Relaxed structures from a DFT study of these cases:
- Ni in place of one Ir atom 0.3 Å below the Al/Ir-terminated IrAl(110) surface
- Ni in place of one Ir atom 2.3 Å below the Al/Ir-terminated IrAl(110) surface
- Ni in place of one Ir atom 4.4 Å below the Al/Ir-terminated IrAl(110) surface

They can include metastable forms, forms that only their symmetry keeps from distorting, and reference structures, such as a clean host or a free molecule. Many lattices were held, and may come from another functional. Learned potentials proposed many of the starting structures, and made any amorphous part.

A slab (24 Al, 23 Ir and 1 Ni atoms), relaxed in rev-vdW-DF2 with the first 16 atoms held:
48
Lattice="7.3646 0 0 -2.4549 6.9434 0 0 0 24.1" pbc="T T F"
Al 3.682 0 5.5
Ir 6.137 0.868 5.5
Al 1.227 1.736 5.5
Ir 3.682 2.604 5.5
Al -1.227 3.472 5.5
Ir 1.227 4.34 5.5
Al 3.682 5.207 5.5
Ir -1.227 6.075 5.5
Al 0 0 7.626
Ir 2.455 0.868 7.626
Al 4.91 1.736 7.626
Ir 0 2.604 7.626
Al 2.455 3.472 7.626
Ir 4.91 4.34 7.626
Al 0 5.207 7.626
Ir 2.455 6.075 7.626
Al 1.227 1.734 9.739
Al -1.228 3.47 9.738
Al 3.681 5.207 9.738
Al 1.226 6.942 9.739
Ir 6.137 0.867 9.752
Ir 3.683 2.605 9.752
Ir 1.227 4.338 9.752
Ir -1.23 6.072 9.751
Ir 2.454 0.866 11.86
Al 4.906 1.735 11.892
Ir 0 2.601 11.86
Al 2.457 3.467 11.892
Ir 4.909 4.338 11.857
Al -0.003 5.208 11.891
Ir 2.454 6.074 11.86
Al -2.452 6.94 11.891
Ir 6.137 0.866 13.946
Ir 1.227 4.338 13.946
Al 1.226 1.736 14.04
Ir 3.699 2.626 13.967
Al 6.13 3.476 14.041
Al 3.69 5.201 14.041
Ir -1.244 6.051 13.967
Al 1.229 6.941 14.04
Ir 2.455 0.868 16.023
Ir -0.044 2.634 16.031
Ni 4.911 4.339 15.967
Ir 2.499 6.044 16.031
Al 0.002 0 16.257
Al 4.908 1.734 16.257
Al 2.455 3.469 16.257
Al 0.001 5.209 16.257

A slab (24 Al, 23 Ir and 1 Ni atoms), relaxed in rev-vdW-DF2 with the first 16 atoms held:
48
Lattice="7.3646 0 0 -2.4549 6.9434 0 0 0 24.1" pbc="T T F"
Al 3.682 0 5.5
Ir 6.137 0.868 5.5
Al 1.227 1.736 5.5
Ir 3.682 2.604 5.5
Al -1.227 3.472 5.5
Ir 1.227 4.34 5.5
Al 3.682 5.207 5.5
Ir -1.227 6.075 5.5
Al 0 0 7.626
Ir 2.455 0.868 7.626
Al 4.91 1.736 7.626
Ir 0 2.604 7.626
Al 2.455 3.472 7.626
Ir 4.91 4.34 7.626
Al 0 5.207 7.626
Ir 2.455 6.075 7.626
Al 1.227 1.735 9.738
Al -1.226 3.472 9.738
Al 3.682 5.208 9.738
Ir -1.227 6.075 9.744
Al 1.227 6.942 9.738
Ir 6.135 0.869 9.756
Ir 3.682 2.603 9.758
Ir 1.23 4.338 9.756
Al 7.361 0.002 11.884
Ir 2.462 0.876 11.869
Al 4.893 1.747 11.913
Ir 0 2.603 11.86
Al 2.472 3.459 11.913
Ir 4.904 4.33 11.869
Al 0.004 5.204 11.884
Ir 2.455 6.075 11.86
Ir 6.121 0.878 13.938
Ni 3.683 2.603 13.939
Ir 1.244 4.327 13.938
Ir -1.227 6.075 13.928
Al 3.682 0.028 14.026
Al 1.256 1.744 14.026
Al 6.11 3.462 14.026
Al 3.684 5.178 14.026
Ir 2.46 0.874 16.011
Ir 0 2.601 16.01
Ir 4.905 4.331 16.01
Ir 2.454 6.073 16.01
Al 4.902 1.74 16.28
Al 2.463 3.465 16.28
Al -0.003 5.208 16.256
Al -2.452 6.94 16.256

A slab (24 Al, 23 Ir and 1 Ni atoms), relaxed in rev-vdW-DF2 with the first 16 atoms held:
48
Lattice="7.3646 0 0 -2.4549 6.9434 0 0 0 24.1" pbc="T T F"
Al 3.682 0 5.5
Ir 6.137 0.868 5.5
Al 1.227 1.736 5.5
Ir 3.682 2.604 5.5
Al -1.227 3.472 5.5
Ir 1.227 4.34 5.5
Al 3.682 5.207 5.5
Ir -1.227 6.075 5.5
Al 0 0 7.626
Ir 2.455 0.868 7.626
Al 4.91 1.736 7.626
Ir 0 2.604 7.626
Al 2.455 3.472 7.626
Ir 4.91 4.34 7.626
Al 0 5.207 7.626
Ir 2.455 6.075 7.626
Al -1.227 3.472 9.734
Al 3.682 5.208 9.734
Al 3.669 0.009 9.761
Ir 6.137 0.868 9.75
Al 1.241 1.726 9.761
Ir 3.677 2.596 9.755
Ir 1.227 4.34 9.75
Ir -1.222 6.083 9.755
Ir 0.006 2.598 11.843
Ir 4.909 4.338 11.846
Ir 2.447 6.079 11.843
Al 0.032 0.013 11.876
Ni 2.454 0.867 11.85
Al 4.876 1.72 11.875
Al 2.452 3.435 11.875
Al 0.001 5.242 11.876
Ir 6.135 0.865 13.915
Ir 3.678 2.597 13.916
Ir 1.225 4.336 13.915
Ir -1.227 6.076 13.917
Al 3.673 0.002 13.993
Al 1.233 1.728 13.993
Al 6.13 3.472 14.029
Al 3.685 5.201 14.029
Ir 2.452 0.864 15.992
Ir 0.005 2.594 16.004
Ir 4.907 4.335 16.03
Ir 2.445 6.076 16.004
Al 4.91 1.733 16.264
Al 2.452 3.471 16.264
Al -0.003 5.2 16.263
Al 4.904 6.938 16.263
